Relaxed structures from a DFT study of randomly placed Ti atoms on Al sites in TiAl (P4/mmm); 11.8 per 100 lattice sites, or 24% of the Al sites

They can include metastable forms, forms that only their symmetry keeps from distorting, and reference structures, such as a clean host or a free molecule. Many lattices were held, and may come from another functional. Learned potentials proposed many of the starting structures, and made any amorphous part.

A periodic cell (78 Al and 126 Ti atoms), relaxed in PBEsol with the lattice free:
204
Lattice="-0.0054 11.3521 -7.9751 -14.1698 -2.8306 -3.9867 -5.6729 8.5158 11.9611" pbc="T T T"
Ti -12.76 7.101 -9.895
Al -14.179 5.692 -7.965
Ti -11.342 5.679 -7.965
Al -14.178 8.53 -7.96
Al -11.347 8.526 -7.963
Al -8.503 8.506 -7.977
Al -5.676 8.513 -7.99
Al -8.481 11.346 -7.974
Al -11.345 11.356 -7.955
Ti -12.757 1.407 -5.977
Ti -12.758 4.265 -6.031
Ti -9.935 4.256 -5.99
Ti -15.595 7.115 -5.969
Ti -12.771 7.089 -6.034
Ti -9.907 7.111 -5.986
Ti -4.256 7.11 -6.024
Ti -15.589 9.94 -5.987
Ti -7.09 9.899 -5.988
Ti -4.25 9.922 -6.034
Ti -1.413 9.924 -5.987
Ti -7.047 12.747 -5.982
Ti -15.589 12.764 -5.952
Ti -12.767 12.768 -5.977
Ti -7.077 4.314 -5.947
Ti -7.096 7.146 -5.913
Ti -12.775 9.946 -5.948
Ti -9.92 9.913 -5.928
Ti -14.247 -0.01 -4.008
Al -11.361 -0.007 -3.987
Al -14.16 2.835 -4.01
Al -11.342 2.833 -3.977
Ti -8.471 2.826 -4.002
Ti -5.757 2.848 -4.01
Al -14.169 5.671 -4.005
Al -11.361 5.672 -4.018
Al -8.526 5.686 -3.978
Al -5.665 5.701 -3.978
Al -2.84 5.718 -3.978
Al -0.022 5.691 -3.984
Al -14.174 8.51 -3.997
Al -11.359 8.515 -3.975
Al -5.665 8.53 -3.953
Al -2.846 8.534 -3.988
Al -14.159 11.345 -3.977
Al -5.655 11.348 -3.989
Al -2.828 11.347 -3.98
Al -17.001 11.353 -3.975
Ti -11.241 11.364 -3.987
Al -8.466 11.357 -3.969
Ti -8.539 14.146 -3.964
Al -17.012 14.172 -3.985
Al -14.182 14.171 -3.966
Al -11.361 14.183 -3.982
Ti -5.728 14.194 -3.976
Ti -8.536 8.578 -3.916
Ti -12.757 -1.424 -2.015
Ti -9.914 -1.442 -2.03
Ti -15.584 1.437 -2.045
Ti -12.763 1.42 -1.988
Ti -9.921 1.406 -1.988
Ti -7.069 1.386 -2.018
Ti -4.258 1.422 -2.003
Ti -9.94 4.235 -1.969
Ti -15.556 4.257 -2.027
Ti -12.776 4.254 -1.959
Ti -7.097 4.253 -2.05
Ti -4.258 4.271 -2.047
Ti -1.412 4.277 -1.986
Ti -15.547 7.082 -1.984
Ti -12.79 7.08 -1.964
Ti -9.978 7.087 -1.989
Ti -7.071 7.096 -1.984
Ti -1.422 7.116 -2.001
Ti -12.779 9.911 -1.989
Ti -9.977 9.936 -1.974
Ti -15.627 12.748 -1.982
Ti -12.771 12.749 -1.996
Ti -9.954 12.807 -1.993
Ti -7.045 12.797 -2
Ti -4.227 12.769 -2.012
Ti -15.618 15.597 -1.981
Ti -4.234 7.126 -1.946
Ti -15.591 9.927 -1.94
Ti -7.04 9.939 -1.934
Ti -4.228 9.937 -1.934
Ti -12.783 15.6 -1.929
Al -14.169 0.008 -0.005
Ti -5.532 0.004 -0.01
Al -2.77 0.02 -0.011
Al -14.166 2.824 0
Al -5.661 2.83 -0.019
Ti -2.842 2.786 -0.024
Ti -11.298 2.897 0.004
Al -8.477 2.857 -0.008
Al -5.678 5.648 -0.003
Al -2.817 5.644 -0.022
Al -16.987 5.66 0.002
Al -14.192 5.665 0.01
Al -11.373 5.684 0.022
Ti -8.568 5.732 -0.009
Ti -17.054 8.479 0.018
Al -14.179 8.497 0.021
Ti -8.521 8.509 -0.016
Al -2.825 8.51 -0.002
Ti -17.068 11.276 0.011
Al -14.201 11.346 0.011
Al -11.382 11.356 -0.008
Al -8.516 11.369 -0.012
Al -5.655 11.362 0.02
Al -2.813 11.367 0.011
Al -17.035 14.169 0.025
Al -14.23 14.172 0.008
Ti -11.426 14.214 -0.012
Al -8.528 14.229 -0.037
Al -5.667 14.223 -0.031
Al -19.834 17.023 -0.009
Al -17.017 17.001 0.002
Ti -14.147 17 -0.014
Ti -11.299 8.479 0.086
Ti -5.715 8.472 0.059
Ti -9.956 12.842 1.93
Ti -12.772 15.604 1.914
Ti -9.927 1.429 1.999
Ti -4.256 1.423 1.975
Ti -1.372 1.418 1.981
Ti -15.571 4.232 2.037
Ti -12.795 4.233 1.965
Ti -9.915 4.233 1.971
Ti -7.077 4.231 2.044
Ti -4.232 4.245 2.029
Ti -15.593 7.067 2.006
Ti -12.81 7.066 2.048
Ti -9.939 7.074 2.036
Ti -7.058 7.073 1.981
Ti -4.187 7.073 1.966
Ti -15.593 9.929 1.97
Ti -4.185 9.924 1.96
Ti -18.467 9.952 2.001
Ti -12.788 9.955 2.034
Ti -9.948 10.019 1.988
Ti -7.098 10.032 1.973
Ti -15.612 12.748 2.023
Ti -18.43 12.795 2.031
Ti -12.76 12.785 1.984
Ti -4.279 12.825 1.995
Ti -7.116 12.852 1.965
Ti -15.61 15.62 2.03
Ti -9.914 15.615 1.987
Ti -7.098 15.648 1.986
Ti -4.269 15.616 1.999
Ti -12.782 18.43 1.986
Ti -7.075 18.435 1.977
Ti -9.918 18.455 2.028
Ti -11.286 8.544 3.914
Ti -8.442 8.56 3.923
Ti -5.607 8.595 3.916
Al -2.829 2.836 3.975
Al -14.189 5.642 4.026
Al -17.003 5.667 3.995
Al -11.351 5.658 3.992
Al -8.484 5.679 3.977
Al -5.64 5.702 3.989
Al -2.799 5.677 3.993
Al -17.008 8.511 3.98
Al -14.181 8.508 4.002
Al -17.023 11.352 3.983
Al -14.189 11.362 4.02
Al -11.333 11.39 4.013
Al -8.51 11.408 3.979
Ti -5.652 11.386 3.98
Al -14.178 14.202 3.993
Al -11.358 14.22 3.972
Al -8.514 14.231 3.983
Al -5.699 14.212 3.993
Al -5.681 17.041 3.986
Ti -8.532 17.125 3.982
Ti -4.225 4.241 5.942
Ti -18.423 4.25 5.945
Ti -12.758 7.078 5.942
Ti -9.906 7.121 5.888
Ti -7.075 7.136 5.933
Ti -7.101 9.987 5.944
Ti -9.923 4.28 5.992
Ti -7.077 4.291 5.952
Ti -18.434 7.087 5.986
Ti -15.608 7.073 6.012
Ti -4.225 7.08 5.981
Ti -15.616 9.924 6.009
Ti -12.758 9.928 5.968
Ti -4.238 9.903 5.982
Ti -9.937 9.953 5.952
Ti -9.93 12.826 6.042
Ti -7.112 12.81 5.987
Ti -7.129 15.645 5.98
Al -8.502 8.527 7.939
Al -5.666 8.513 7.946
Al -11.323 5.699 7.96
Al -8.503 5.71 7.962
Al -5.66 5.68 7.951
Al -14.177 8.507 7.962
Al -11.34 8.512 7.951
Al -8.533 11.366 7.98
Al -5.676 11.359 7.971
Ti -7.059 9.926 9.947

A periodic cell (78 Al and 126 Ti atoms), relaxed in PBEsol with the lattice free:
204
Lattice="0.0152 8.514 -11.9234 -14.2114 -2.8578 -3.9706 -5.6668 11.3363 7.9451" pbc="T T T"
Ti -12.787 7.086 -13.895
Ti -9.939 7.08 -13.929
Al -14.184 2.837 -11.917
Ti -11.283 5.612 -11.949
Al -14.183 5.658 -11.919
Al -8.495 5.681 -11.934
Al -14.217 8.5 -11.903
Al -11.392 8.479 -11.926
Al -8.522 8.495 -11.933
Al -5.665 8.502 -11.93
Al -2.818 8.538 -11.924
Al -17.013 11.326 -11.901
Ti -9.948 4.251 -9.988
Ti -9.949 7.078 -9.972
Ti -1.375 7.11 -9.98
Ti -9.95 9.894 -9.981
Ti -7.107 9.899 -9.976
Ti -12.768 4.227 -9.938
Ti -7.098 4.269 -9.901
Ti -15.617 7.084 -9.918
Ti -12.759 7.078 -9.926
Ti -7.096 7.121 -9.881
Ti -4.225 7.115 -9.927
Ti -15.594 9.898 -9.908
Ti -12.784 9.904 -9.86
Ti -4.239 9.938 -9.906
Ti -1.395 9.948 -9.94
Ti -15.578 12.748 -9.903
Ti -12.785 12.706 -9.917
Ti -9.969 12.711 -9.945
Al -8.534 2.833 -7.958
Al -11.345 5.655 -7.959
Al -2.804 5.718 -7.959
Al -2.788 8.511 -7.96
Al -8.514 11.338 -7.954
Ti -2.92 11.343 -7.952
Ti -8.46 14.211 -8.025
Ti -14.198 2.804 -7.932
Al -11.361 2.828 -7.945
Al -14.175 5.651 -7.945
Al -8.51 5.677 -7.925
Ti -5.649 5.706 -7.928
Al -17.025 8.48 -7.935
Ti -14.192 8.475 -7.934
Al -11.336 8.477 -7.935
Al -8.52 8.51 -7.934
Ti -5.611 8.548 -7.948
Al -17.027 11.324 -7.945
Al -14.194 11.311 -7.928
Al -11.349 11.313 -7.929
Al -5.708 11.359 -7.935
Al -17.004 14.179 -7.94
Al -14.168 14.167 -7.921
Al -11.332 14.151 -7.935
Ti -5.666 14.2 -7.87
Ti -12.788 1.398 -5.984
Ti -9.981 1.411 -5.978
Ti -7.142 1.418 -5.981
Ti -15.622 4.216 -6
Ti -12.767 4.229 -5.983
Ti -7.145 4.263 -5.95
Ti -4.216 4.283 -5.999
Ti -15.608 7.074 -5.962
Ti -12.757 7.07 -5.979
Ti -7.113 7.1 -5.956
Ti -4.22 7.117 -5.996
Ti -15.599 9.883 -5.968
Ti -12.768 9.878 -6.006
Ti -4.234 9.914 -6.006
Ti -18.467 12.741 -6.038
Ti -4.223 12.753 -5.962
Ti -15.578 15.599 -5.964
Ti -12.756 15.59 -5.959
Ti -9.943 15.582 -5.958
Ti -7.065 15.633 -5.95
Ti -9.962 4.249 -5.908
Ti -1.37 4.285 -5.937
Ti -9.945 7.058 -5.884
Ti -1.384 7.082 -5.906
Ti -9.932 9.904 -5.889
Ti -7.115 9.912 -5.909
Ti -15.597 12.728 -5.945
Ti -12.775 12.723 -5.908
Ti -9.947 12.732 -5.912
Ti -7.149 12.728 -5.915
Ti -18.45 15.59 -5.937
Ti -4.193 15.636 -5.918
Al -14.198 -2.839 -3.985
Al -14.212 -0.011 -3.974
Al -11.386 -0.012 -3.976
Al -8.532 0.011 -3.985
Al -14.219 2.808 -4.003
Al -11.378 2.801 -3.976
Ti -5.72 2.811 -4.049
Al -2.841 2.826 -3.997
Al -17.012 5.639 -3.978
Al -14.192 5.639 -3.972
Al -11.366 5.644 -3.95
Al -5.665 5.657 -3.999
Al -2.827 5.677 -3.978
Ti -17.034 8.469 -3.982
Al -14.209 8.476 -3.973
Al -11.389 8.483 -3.95
Al -8.513 8.489 -3.953
Al -5.65 8.495 -3.981
Al -2.818 8.51 -3.971
Al -17.037 11.327 -3.982
Al -14.199 11.311 -3.962
Al -5.663 11.33 -3.967
Al -17.028 14.147 -3.991
Ti -5.707 14.143 -4.045
Ti -14.208 14.198 -3.988
Al -8.521 14.204 -3.969
Al -11.357 16.996 -3.956
Al -8.488 17.034 -3.993
Al -5.632 17.036 -3.991
Al -8.535 2.808 -3.941
Ti -8.483 5.616 -3.889
Al -11.376 11.3 -3.937
Ti -8.528 11.414 -3.862
Ti -11.375 14.129 -3.897
Ti -15.623 1.405 -1.967
Ti -12.816 1.394 -2.015
Ti -7.109 1.392 -1.966
Ti -4.258 1.437 -2.004
Ti -1.41 1.438 -1.987
Ti -15.604 4.217 -1.991
Ti -12.823 4.193 -1.996
Ti -9.999 4.21 -1.986
Ti -7.045 4.219 -2.006
Ti -4.219 4.24 -2.021
Ti -1.424 4.258 -2.02
Ti -15.601 7.067 -1.989
Ti -9.95 7.069 -1.981
Ti -7.063 7.092 -1.983
Ti -4.232 7.091 -1.995
Ti -18.467 9.909 -2.015
Ti -15.619 9.878 -1.972
Ti -9.956 9.875 -1.971
Ti -7.074 9.897 -1.992
Ti -15.627 12.733 -2.006
Ti -12.833 12.719 -1.982
Ti -9.97 12.757 -1.963
Ti -7.037 12.795 -2.015
Ti -4.226 12.779 -1.983
Ti -7.022 15.644 -2.048
Ti -9.899 15.661 -1.972
Ti -9.992 1.382 -1.937
Ti -12.801 7.06 -1.938
Ti -12.82 9.846 -1.908
Ti -4.221 9.901 -1.948
Ti -18.462 12.742 -1.947
Ti -8.539 11.36 -0.097
Al -14.206 2.802 0.013
Al -11.395 2.786 0.003
Al -5.692 2.837 -0.014
Ti -8.567 2.877 -0.02
Al -2.835 2.852 0.02
Al -17.025 5.643 0.002
Al -14.203 5.623 0.006
Al -11.362 5.608 -0.002
Ti -8.516 5.608 -0.019
Al -5.655 5.661 -0.008
Al -2.821 5.673 -0.012
Al -17.058 8.482 -0.023
Al -11.371 8.459 0.012
Al -8.503 8.479 0.001
Al -5.634 8.5 -0.016
Al -17.056 11.315 -0.002
Al -14.225 11.311 0.009
Al -11.366 11.337 0.003
Al -5.656 11.344 -0.018
Ti -11.322 14.193 0.006
Al -8.483 14.21 -0.031
Al -5.645 14.21 -0.032
Ti -14.238 8.461 0.078
Ti -9.892 9.923 1.937
Ti -7.085 9.957 1.949
Ti -9.894 12.732 1.918
Ti -7.06 12.76 1.941
Ti -7.083 4.245 1.96
Ti -4.232 4.27 2.034
Ti -15.626 7.044 1.998
Ti -12.791 7.019 1.975
Ti -9.927 7.043 1.969
Ti -18.447 7.097 1.961
Ti -7.032 7.102 1.956
Ti -4.209 7.08 1.994
Ti -18.489 9.896 1.974
Ti -15.657 9.919 1.991
Ti -12.779 9.912 1.987
Ti -4.232 9.933 1.968
Ti -14.124 8.527 3.886
Al -8.512 11.348 3.948
Al -17.021 8.491 3.991
Al -11.317 8.476 3.953
Ti -8.465 8.543 3.953
Al -5.644 8.5 3.969
Ti -11.323 11.291 3.956
Ti -5.716 11.302 3.966
Al -5.672 14.168 3.967
Ti -12.768 9.916 5.893
Ti -7.066 9.956 5.942
Ti -9.925 9.928 5.954

A periodic cell (78 Al and 126 Ti atoms), relaxed in PBEsol with the lattice free:
204
Lattice="11.3285 8.5164 -3.9886 -5.6669 11.3565 7.9728 8.4991 -2.8433 11.964" pbc="T T T"
Ti 9.894 7.068 -2.016
Ti 9.908 9.964 -1.992
Ti 0.022 0.07 0.015
Ti 2.824 2.706 -0.013
Al 8.485 5.65 0.015
Al 5.659 5.664 0.019
Ti 5.628 8.544 -0.004
Al 8.479 8.506 0
Al 11.306 8.527 0.005
Al 8.503 11.356 -0.017
Al 8.498 14.173 0.003
Ti 7.065 9.953 1.949
Ti 7.025 15.581 1.939
Ti 1.405 1.447 2.027
Ti 4.277 1.42 1.959
Ti 4.264 4.229 2.022
Ti 9.896 4.248 2.001
Ti 1.432 4.26 2.028
Ti 1.411 7.098 2.032
Ti 4.238 7.108 1.994
Ti 7.067 7.099 1.972
Ti 9.895 7.084 2.012
Ti 12.717 7.092 2.014
Ti 4.26 9.938 1.968
Ti 9.903 9.948 1.956
Ti 12.741 9.909 2.006
Ti 7.049 12.741 1.97
Ti 9.912 12.752 2.025
Ti 7.088 4.242 2.059
Al 2.84 0.009 4.026
Al 2.851 2.834 4.011
Al 5.67 2.844 4.011
Al 8.503 2.833 3.994
Ti 0.035 2.911 4.022
Ti 2.83 5.64 4.006
Al 0.02 5.685 4.024
Ti 5.676 5.681 3.993
Ti 8.452 5.687 3.993
Al 11.307 5.662 3.984
Ti 14.143 5.704 3.954
Al 0.019 8.512 3.998
Al 2.848 8.503 3.988
Al 5.672 8.503 3.969
Al 8.484 8.519 3.975
Al 11.313 8.509 3.995
Al 2.85 11.347 3.992
Al 5.664 11.349 3.99
Al 8.481 11.341 3.982
Al 11.313 11.361 3.985
Al 2.845 14.195 3.964
Al 5.657 14.222 3.978
Al 8.461 14.198 3.984
Ti 5.755 17.118 3.99
Ti 14.156 8.444 4.063
Ti 7.085 4.242 5.949
Ti 12.74 4.234 5.942
Ti -1.369 9.933 5.945
Ti 9.899 12.761 5.947
Ti 1.412 15.634 5.906
Ti 9.897 15.603 5.948
Ti 4.266 -1.412 6.001
Ti 7.095 1.414 6.007
Ti 9.911 4.246 5.96
Ti 1.402 4.277 6.006
Ti 4.27 4.252 5.985
Ti 15.594 7.03 5.959
Ti -1.395 7.083 5.999
Ti 1.454 7.097 5.992
Ti 4.262 7.111 5.967
Ti 7.074 7.125 5.962
Ti 9.87 7.103 5.964
Ti 12.699 7.053 5.973
Ti 1.454 9.943 6.007
Ti 4.256 9.948 6.011
Ti 7.083 9.949 5.994
Ti 9.868 9.947 5.991
Ti 12.7 9.938 5.995
Ti -1.389 12.827 5.966
Ti 1.431 12.781 5.978
Ti 4.253 12.762 6.004
Ti 7.07 12.754 5.975
Ti 4.246 15.619 5.983
Ti 7.057 15.605 5.98
Ti 7.094 18.428 6.029
Ti 4.269 1.394 6.05
Ti -2.794 8.529 7.904
Ti 14.213 8.51 7.86
Ti 16.992 8.518 7.947
Al 0.003 14.191 7.946
Al 11.307 14.183 7.948
Al 5.667 -0.004 7.998
Al 8.497 0.021 7.967
Al 2.841 2.813 8
Al 5.693 2.856 7.977
Al 8.51 2.85 7.971
Al 11.319 2.852 7.976
Al 14.159 2.852 7.972
Ti -0.056 5.738 7.993
Al 2.829 5.686 7.98
Al 5.678 5.691 7.967
Al 8.492 5.675 7.954
Al 11.313 5.661 7.972
Al 14.164 5.661 7.961
Al 16.993 5.672 7.979
Al 0.012 8.547 7.996
Al 2.845 8.524 8.007
Al 5.67 8.526 7.981
Al 8.488 8.522 7.987
Al 11.325 8.502 7.962
Ti -2.914 11.272 7.964
Al 11.327 11.347 7.984
Ti 14.208 11.284 8.03
Ti -0.087 11.366 7.962
Ti 2.777 11.351 7.988
Al 5.646 11.351 7.979
Al 8.482 11.355 7.974
Al 2.823 14.19 7.963
Al 5.657 14.182 7.972
Al 8.482 14.18 7.967
Al 5.646 17.027 7.975
Al 8.501 17.012 8.004
Ti 12.758 1.426 9.935
Ti 7.101 4.289 9.948
Ti 12.747 7.049 9.937
Ti 12.74 9.898 9.923
Ti 1.418 12.784 9.923
Ti 4.251 12.773 9.928
Ti 7.07 12.774 9.94
Ti 7.1 -1.423 9.981
Ti 9.917 1.435 9.99
Ti 4.299 1.466 9.957
Ti 7.128 1.456 9.972
Ti 9.906 4.248 9.963
Ti 15.556 4.23 10.034
Ti 1.417 4.255 9.969
Ti 4.286 4.289 9.982
Ti 12.741 4.252 10.006
Ti 1.436 7.082 10.01
Ti 4.277 7.089 10.013
Ti 7.094 7.098 9.986
Ti 9.883 7.084 9.977
Ti 15.538 7.053 9.956
Ti -1.423 9.937 9.988
Ti 1.436 9.94 9.988
Ti 4.245 9.93 9.993
Ti 7.088 9.94 9.993
Ti 9.881 9.934 9.996
Ti 15.626 9.921 9.952
Ti 9.887 12.779 9.967
Ti 12.701 12.788 9.95
Ti 7.061 15.594 9.978
Ti 9.897 15.6 9.991
Al 11.341 8.498 11.942
Al 14.16 8.52 11.924
Ti 11.313 11.309 11.947
Ti 14.133 11.361 11.871
Al 8.477 14.18 11.943
Al 11.319 14.172 11.942
Al 14.135 14.194 11.939
Al 11.316 17.022 11.939
Al 8.506 0.009 11.978
Al 5.701 2.846 11.959
Al 11.327 2.803 11.981
Al 8.502 2.854 11.967
Al 2.844 5.659 11.967
Al 5.69 5.683 11.986
Al 8.514 5.689 11.969
Al 11.317 5.666 11.958
Al 0.01 8.516 11.966
Ti 2.87 8.507 11.976
Al 5.687 8.527 11.979
Ti 8.539 8.56 11.969
Al 0.016 11.378 11.966
Al 2.835 11.364 11.95
Al 5.674 11.368 11.967
Al 8.5 11.371 11.989
Al 5.654 14.185 11.953
Ti 1.406 7.12 13.88
Ti 9.922 7.087 13.936
Ti 1.435 9.949 13.925
Ti 9.93 9.931 13.938
Ti 12.775 9.916 13.912
Ti 4.231 9.964 13.939
Ti 12.745 12.775 13.91
Ti 9.895 15.593 13.888
Ti 7.117 1.425 13.975
Ti 4.284 4.272 13.982
Ti 7.104 4.283 14.009
Ti 4.251 7.116 13.962
Ti 7.107 7.075 13.991
Ti 7.089 9.95 13.965
Ti 4.245 12.784 13.961
Ti 7.063 12.791 14.013
Ti 9.9 12.782 13.986
Ti 12.723 15.616 13.991
Al 2.798 8.521 15.915
Al 5.669 8.516 15.936
Al 8.532 8.535 15.934
Ti 8.493 11.381 15.93
Al 11.355 14.206 15.94
Ti 5.65 5.601 15.995
Al 5.662 11.372 15.957
Ti 4.232 7.098 17.861
Ti 4.217 9.962 17.929
